Relaxed structures from a DFT study of Si3H8 adsorbed on Si-terminated C54-TiSi2(111) precovered with 8.8 Si per nm²

They can include metastable forms and reference structures, such as a clean host or a free molecule. Learned potentials proposed many of the starting structures, and made any amorphous part.

A slab (H8Si63Ti24), relaxed in rev-vdW-DF2 with the first 30 atoms held:
95
Lattice="11.8869 0 0 -3.2621 11.4608 0 0 0 27.5" pbc="T T F"
Si 0.07 2.651 6
Si 6.014 2.651 6
Si 2.945 6.471 6
Si 8.889 6.471 6
Si -0.123 10.292 6
Si 5.82 10.292 6
Si 3.042 1.896 6.934
Si 8.986 1.896 6.934
Si -0.026 5.716 6.934
Si 5.917 5.716 6.934
Si 2.849 9.536 6.934
Si 8.792 9.536 6.934
Ti 5.072 0.384 7.256
Ti 11.016 0.384 7.256
Ti 2.004 4.204 7.256
Ti 7.947 4.204 7.256
Ti -1.065 8.024 7.256
Ti 4.879 8.024 7.256
Ti -0.968 3.448 8.19
Ti 4.975 3.448 8.19
Ti 1.907 7.269 8.19
Ti 7.85 7.269 8.19
Ti -1.162 11.089 8.19
Ti 4.782 11.089 8.19
Si 1.062 1.936 8.512
Si 7.005 1.936 8.512
Si 3.937 5.757 8.512
Si 9.88 5.757 8.512
Si 0.868 9.577 8.512
Si 6.812 9.577 8.512
Si 4.016 1.184 9.429
Si 9.959 1.183 9.428
Si 0.946 5.004 9.428
Si 6.893 5.003 9.428
Si -2.119 8.824 9.428
Si 3.822 8.824 9.427
Si 2.913 3.442 9.701
Si 8.859 3.441 9.704
Si -0.154 7.262 9.702
Si 5.79 7.261 9.699
Si 2.721 11.082 9.702
Si 8.665 11.082 9.702
Si -0.043 2.653 10.685
Si 5.905 2.656 10.685
Si 2.834 6.474 10.682
Si 8.781 6.476 10.685
Si -0.234 10.296 10.686
Si 5.707 10.293 10.682
Ti 2.024 1.161 10.994
Ti 7.967 1.158 10.991
Ti -1.045 4.98 10.994
Ti 4.9 4.982 10.99
Ti 1.829 8.799 10.989
Ti 7.774 8.801 10.987
Ti 4.93 0.387 11.931
Ti 10.875 0.383 11.93
Ti 1.861 4.205 11.932
Ti 7.807 4.205 11.933
Ti -1.203 8.026 11.933
Ti 4.739 8.024 11.926
Si 3.924 2.747 12.168
Si 9.865 2.74 12.181
Si 0.855 6.562 12.175
Si 6.801 6.565 12.17
Si -2.213 10.383 12.176
Si 3.726 10.381 12.175
Si 0.952 1.891 13.203
Si 6.894 1.889 13.201
Si 3.828 5.715 13.198
Si 9.771 5.711 13.206
Si 0.769 9.537 13.203
Si 6.711 9.535 13.197
Si 2.868 0.427 13.572
Si 8.809 0.418 13.565
Si -0.204 4.242 13.572
Si 5.741 4.252 13.564
Si 2.676 8.061 13.565
Si 8.617 8.066 13.565
Si 4.791 1.978 14.338
Si 1.733 5.784 14.346
Si 7.671 5.793 14.345
Si -1.33 9.605 14.348
Si 4.616 9.586 14.335
Si 10.744 1.957 14.352
H 7.866 3.045 15.731
H 2.199 10.979 15.763
H 5.736 11.348 17.027
Si 7.787 2.826 17.209
Si 2.564 10.87 17.209
H 2.664 9.42 17.558
Si 7.832 0.531 17.71
H 6.519 3.445 17.705
H 8.947 3.525 17.842
H 4.723 0.025 18.011
H 8.045 0.396 19.188

A slab (H8Si63Ti24), relaxed in rev-vdW-DF2 with the first 30 atoms held:
95
Lattice="11.8869 0 0 -3.2621 11.4608 0 0 0 27.5" pbc="T T F"
Si 0.07 2.651 6
Si 6.014 2.651 6
Si 2.945 6.471 6
Si 8.889 6.471 6
Si -0.123 10.292 6
Si 5.82 10.292 6
Si 3.042 1.896 6.934
Si 8.986 1.896 6.934
Si -0.026 5.716 6.934
Si 5.917 5.716 6.934
Si 2.849 9.536 6.934
Si 8.792 9.536 6.934
Ti 5.072 0.384 7.256
Ti 11.016 0.384 7.256
Ti 2.004 4.204 7.256
Ti 7.947 4.204 7.256
Ti -1.065 8.024 7.256
Ti 4.879 8.024 7.256
Ti -0.968 3.448 8.19
Ti 4.975 3.448 8.19
Ti 1.907 7.269 8.19
Ti 7.85 7.269 8.19
Ti -1.162 11.089 8.19
Ti 4.782 11.089 8.19
Si 1.062 1.936 8.512
Si 7.005 1.936 8.512
Si 3.937 5.757 8.512
Si 9.88 5.757 8.512
Si 0.868 9.577 8.512
Si 6.812 9.577 8.512
Si 4.018 1.183 9.427
Si 9.959 1.184 9.427
Si 0.949 5.004 9.428
Si 6.891 5.004 9.428
Si -2.121 8.824 9.428
Si 3.822 8.824 9.428
Si 2.916 3.441 9.702
Si 8.857 3.442 9.702
Si -0.154 7.262 9.702
Si 5.79 7.262 9.703
Si 2.722 11.082 9.702
Si 8.664 11.082 9.701
Si -0.04 2.653 10.683
Si 5.902 2.654 10.685
Si 2.835 6.476 10.684
Si 8.778 6.474 10.686
Si -0.233 10.296 10.683
Si 5.71 10.295 10.684
Ti 2.024 1.16 10.987
Ti 7.966 1.16 10.991
Ti -1.045 4.978 10.99
Ti 4.899 4.98 10.992
Ti 1.83 8.802 10.991
Ti 7.774 8.801 10.994
Ti 4.932 0.384 11.93
Ti 10.874 0.384 11.93
Ti 1.865 4.206 11.928
Ti 7.806 4.205 11.933
Ti -1.207 8.028 11.931
Ti 4.738 8.025 11.933
Si 3.922 2.741 12.179
Si 9.867 2.742 12.173
Si 0.852 6.564 12.169
Si 6.799 6.562 12.179
Si -2.212 10.387 12.17
Si 3.731 10.383 12.174
Si 0.956 1.896 13.198
Si 6.897 1.891 13.202
Si 3.835 5.713 13.203
Si 9.776 5.714 13.2
Si 0.758 9.533 13.204
Si 6.704 9.533 13.203
Si 2.868 0.428 13.564
Si 8.809 0.423 13.569
Si -0.201 4.24 13.559
Si 5.741 4.242 13.572
Si 2.671 8.066 13.567
Si 8.618 8.066 13.573
Si 10.744 1.961 14.342
Si 1.734 5.786 14.33
Si -1.342 9.615 14.342
Si 4.607 9.604 14.347
Si 4.802 1.961 14.352
Si 7.681 5.782 14.351
H -0.91 6.891 15.706
H 1.856 3.082 15.797
Si -0.472 6.815 17.135
Si 1.856 3.549 17.218
H 10.566 3.759 17.308
H 0.787 7.605 17.288
H 3.002 4.49 17.406
Si -0.174 4.581 17.81
H -1.539 7.446 17.973
H 2.072 2.349 18.087
H -0.238 4.57 19.308

A slab (H8Si63Ti24), relaxed in rev-vdW-DF2 with the first 30 atoms held:
95
Lattice="11.8869 0 0 -3.2621 11.4608 0 0 0 27.5" pbc="T T F"
Si 0.07 2.651 6
Si 6.014 2.651 6
Si 2.945 6.471 6
Si 8.889 6.471 6
Si -0.123 10.292 6
Si 5.82 10.292 6
Si 3.042 1.896 6.934
Si 8.986 1.896 6.934
Si -0.026 5.716 6.934
Si 5.917 5.716 6.934
Si 2.849 9.536 6.934
Si 8.792 9.536 6.934
Ti 5.072 0.384 7.256
Ti 11.016 0.384 7.256
Ti 2.004 4.204 7.256
Ti 7.947 4.204 7.256
Ti -1.065 8.024 7.256
Ti 4.879 8.024 7.256
Ti -0.968 3.448 8.19
Ti 4.975 3.448 8.19
Ti 1.907 7.269 8.19
Ti 7.85 7.269 8.19
Ti -1.162 11.089 8.19
Ti 4.782 11.089 8.19
Si 1.062 1.936 8.512
Si 7.005 1.936 8.512
Si 3.937 5.757 8.512
Si 9.88 5.757 8.512
Si 0.868 9.577 8.512
Si 6.812 9.577 8.512
Si 4.016 1.183 9.428
Si 9.96 1.184 9.429
Si 0.949 5.003 9.428
Si 6.89 5.004 9.428
Si -2.121 8.824 9.427
Si 3.824 8.824 9.428
Si 2.916 3.441 9.704
Si 8.857 3.442 9.701
Si -0.154 7.261 9.699
Si 5.789 7.262 9.702
Si 2.722 11.082 9.702
Si 8.664 11.082 9.702
Si -0.038 2.656 10.685
Si 5.901 2.653 10.685
Si 2.837 6.476 10.685
Si 8.777 6.473 10.682
Si -0.236 10.293 10.682
Si 5.71 10.295 10.686
Ti 2.023 1.158 10.991
Ti 7.967 1.161 10.994
Ti -1.044 4.982 10.99
Ti 4.898 4.98 10.994
Ti 1.83 8.801 10.987
Ti 7.772 8.799 10.989
Ti 4.932 0.383 11.93
Ti 10.874 0.386 11.931
Ti 1.864 4.205 11.933
Ti 7.804 4.205 11.932
Ti -1.204 8.024 11.926
Ti 4.74 8.026 11.933
Si 3.921 2.74 12.181
Si 9.868 2.747 12.167
Si 0.858 6.565 12.17
Si 6.799 6.562 12.174
Si -2.218 10.381 12.175
Si 3.731 10.383 12.176
Si 0.951 1.889 13.201
Si 6.895 1.89 13.203
Si 3.828 5.71 13.206
Si 9.771 5.715 13.198
Si 0.767 9.534 13.197
Si 6.712 9.537 13.203
Si 2.865 0.418 13.564
Si 8.812 0.427 13.572
Si 5.74 4.241 13.571
Si -0.202 4.251 13.564
Si 2.674 8.066 13.565
Si 8.619 8.061 13.565
Si 10.734 1.978 14.338
Si 1.728 5.793 14.345
Si 7.676 5.784 14.346
Si -1.328 9.585 14.335
Si 4.613 9.605 14.348
Si 4.8 1.957 14.352
H 1.92 3.045 15.732
H 8.14 10.982 15.766
H -0.204 11.345 17.016
Si 1.848 2.823 17.209
Si 8.511 10.869 17.211
H 8.611 9.417 17.555
Si 1.895 0.526 17.706
H 0.583 3.441 17.712
H 3.011 3.521 17.839
H 10.673 0.023 18.018
H 2.115 0.388 19.182

A slab (H8Si63Ti24), relaxed in rev-vdW-DF2 with the first 30 atoms held:
95
Lattice="11.8869 0 0 -3.2621 11.4608 0 0 0 27.5" pbc="T T F"
Si 0.07 2.651 6
Si 6.014 2.651 6
Si 2.945 6.471 6
Si 8.889 6.471 6
Si -0.123 10.292 6
Si 5.82 10.292 6
Si 3.042 1.896 6.934
Si 8.986 1.896 6.934
Si -0.026 5.716 6.934
Si 5.917 5.716 6.934
Si 2.849 9.536 6.934
Si 8.792 9.536 6.934
Ti 5.072 0.384 7.256
Ti 11.016 0.384 7.256
Ti 2.004 4.204 7.256
Ti 7.947 4.204 7.256
Ti -1.065 8.024 7.256
Ti 4.879 8.024 7.256
Ti -0.968 3.448 8.19
Ti 4.975 3.448 8.19
Ti 1.907 7.269 8.19
Ti 7.85 7.269 8.19
Ti -1.162 11.089 8.19
Ti 4.782 11.089 8.19
Si 1.062 1.936 8.512
Si 7.005 1.936 8.512
Si 3.937 5.757 8.512
Si 9.88 5.757 8.512
Si 0.868 9.577 8.512
Si 6.812 9.577 8.512
Si 4.017 1.184 9.428
Si 9.96 1.184 9.427
Si 0.947 5.003 9.428
Si 6.891 5.004 9.429
Si -2.12 8.823 9.428
Si 3.822 8.824 9.427
Si 2.915 3.442 9.703
Si 8.858 3.442 9.703
Si -0.154 7.261 9.703
Si 5.788 7.262 9.701
Si 2.721 11.082 9.702
Si 8.665 11.082 9.7
Si -0.041 2.654 10.683
Si 5.903 2.654 10.687
Si 2.834 6.474 10.685
Si 8.78 6.477 10.683
Si -0.233 10.295 10.685
Si 5.709 10.294 10.681
Ti 2.023 1.16 10.991
Ti 7.966 1.158 10.989
Ti -1.046 4.98 10.993
Ti 4.899 4.981 10.994
Ti 1.83 8.8 10.992
Ti 7.773 8.802 10.988
Ti 4.932 0.385 11.933
Ti 10.878 0.384 11.926
Ti 1.862 4.205 11.932
Ti 7.806 4.208 11.931
Ti -1.205 8.024 11.934
Ti 4.737 8.026 11.931
Si 3.924 2.742 12.179
Si 9.864 2.741 12.173
Si 0.855 6.561 12.177
Si 6.8 6.567 12.165
Si -2.212 10.382 12.174
Si 3.73 10.383 12.173
Si 0.961 1.894 13.201
Si 6.902 1.895 13.2
Si 3.826 5.712 13.203
Si 9.769 5.71 13.206
Si 0.762 9.534 13.203
Si 6.704 9.536 13.199
Si 2.867 0.423 13.57
Si 8.812 0.418 13.561
Si -0.205 4.242 13.568
Si 5.742 4.247 13.571
Si 2.672 8.062 13.569
Si 8.615 8.069 13.565
Si 10.75 1.948 14.334
Si 7.665 5.799 14.338
Si -1.335 9.604 14.347
Si 4.607 9.602 14.342
Si 4.807 1.964 14.352
Si 1.73 5.782 14.35
H 8.106 3.187 15.551
H -1.567 5.623 16.906
Si 8.314 3.129 17.035
H 9.533 0.168 17.119
H 7.106 0.184 17.225
H -0.398 3.529 17.28
Si 10.261 4.31 17.619
Si 8.347 0.875 17.692
H 7.132 3.804 17.666
H 10.252 4.565 19.092
H 8.415 0.786 19.182

A slab (H8Si63Ti24), relaxed in rev-vdW-DF2 with the first 30 atoms held:
95
Lattice="11.8869 0 0 -3.2621 11.4608 0 0 0 27.5" pbc="T T F"
Si 0.07 2.651 6
Si 6.014 2.651 6
Si 2.945 6.471 6
Si 8.889 6.471 6
Si -0.123 10.292 6
Si 5.82 10.292 6
Si 3.042 1.896 6.934
Si 8.986 1.896 6.934
Si -0.026 5.716 6.934
Si 5.917 5.716 6.934
Si 2.849 9.536 6.934
Si 8.792 9.536 6.934
Ti 5.072 0.384 7.256
Ti 11.016 0.384 7.256
Ti 2.004 4.204 7.256
Ti 7.947 4.204 7.256
Ti -1.065 8.024 7.256
Ti 4.879 8.024 7.256
Ti -0.968 3.448 8.19
Ti 4.975 3.448 8.19
Ti 1.907 7.269 8.19
Ti 7.85 7.269 8.19
Ti -1.162 11.089 8.19
Ti 4.782 11.089 8.19
Si 1.062 1.936 8.512
Si 7.005 1.936 8.512
Si 3.937 5.757 8.512
Si 9.88 5.757 8.512
Si 0.868 9.577 8.512
Si 6.812 9.577 8.512
Si 4.015 1.183 9.428
Si 9.96 1.183 9.428
Si 0.949 5.003 9.427
Si 6.89 5.004 9.427
Si -2.121 8.824 9.428
Si 3.822 8.825 9.428
Si 2.914 3.442 9.703
Si 8.857 3.441 9.7
Si -0.153 7.262 9.702
Si 5.789 7.262 9.701
Si 2.72 11.083 9.702
Si 8.665 11.082 9.703
Si -0.039 2.655 10.684
Si 5.903 2.654 10.683
Si 2.834 6.475 10.685
Si 8.778 6.474 10.681
Si -0.235 10.295 10.684
Si 5.71 10.295 10.685
Ti 2.023 1.16 10.992
Ti 7.968 1.16 10.992
Ti -1.045 4.98 10.987
Ti 4.897 4.979 10.991
Ti 1.83 8.8 10.991
Ti 7.774 8.799 10.992
Ti 4.931 0.385 11.933
Ti 10.875 0.386 11.933
Ti 1.863 4.205 11.933
Ti 7.807 4.205 11.928
Ti -1.204 8.025 11.93
Ti 4.738 8.026 11.933
Si 3.923 2.742 12.174
Si 9.869 2.745 12.169
Si 0.854 6.562 12.175
Si 6.797 6.562 12.168
Si -2.215 10.382 12.177
Si 3.731 10.385 12.173
Si 0.953 1.892 13.205
Si 6.898 1.893 13.201
Si 3.831 5.714 13.203
Si 9.778 5.717 13.197
Si 0.762 9.534 13.2
Si 6.705 9.534 13.2
Si 2.863 0.422 13.569
Si 8.811 0.428 13.571
Si -0.204 4.247 13.566
Si 5.74 4.241 13.569
Si 2.671 8.063 13.571
Si 8.617 8.062 13.564
Si 4.802 1.963 14.345
Si 10.739 1.973 14.343
Si 1.733 5.785 14.348
Si 7.675 5.769 14.327
Si -1.334 9.601 14.345
Si 4.605 9.605 14.343
H 8.041 10.757 15.858
H -1.855 7.222 16.361
H 6.245 7.628 16.462
Si 7.475 10.472 17.214
H 6.178 11.205 17.342
Si 7.165 8.163 17.517
Si 9.195 6.976 17.575
H 8.955 5.506 17.698
H 8.43 10.999 18.236
H -1.918 7.438 18.769
H 6.495 7.961 18.843
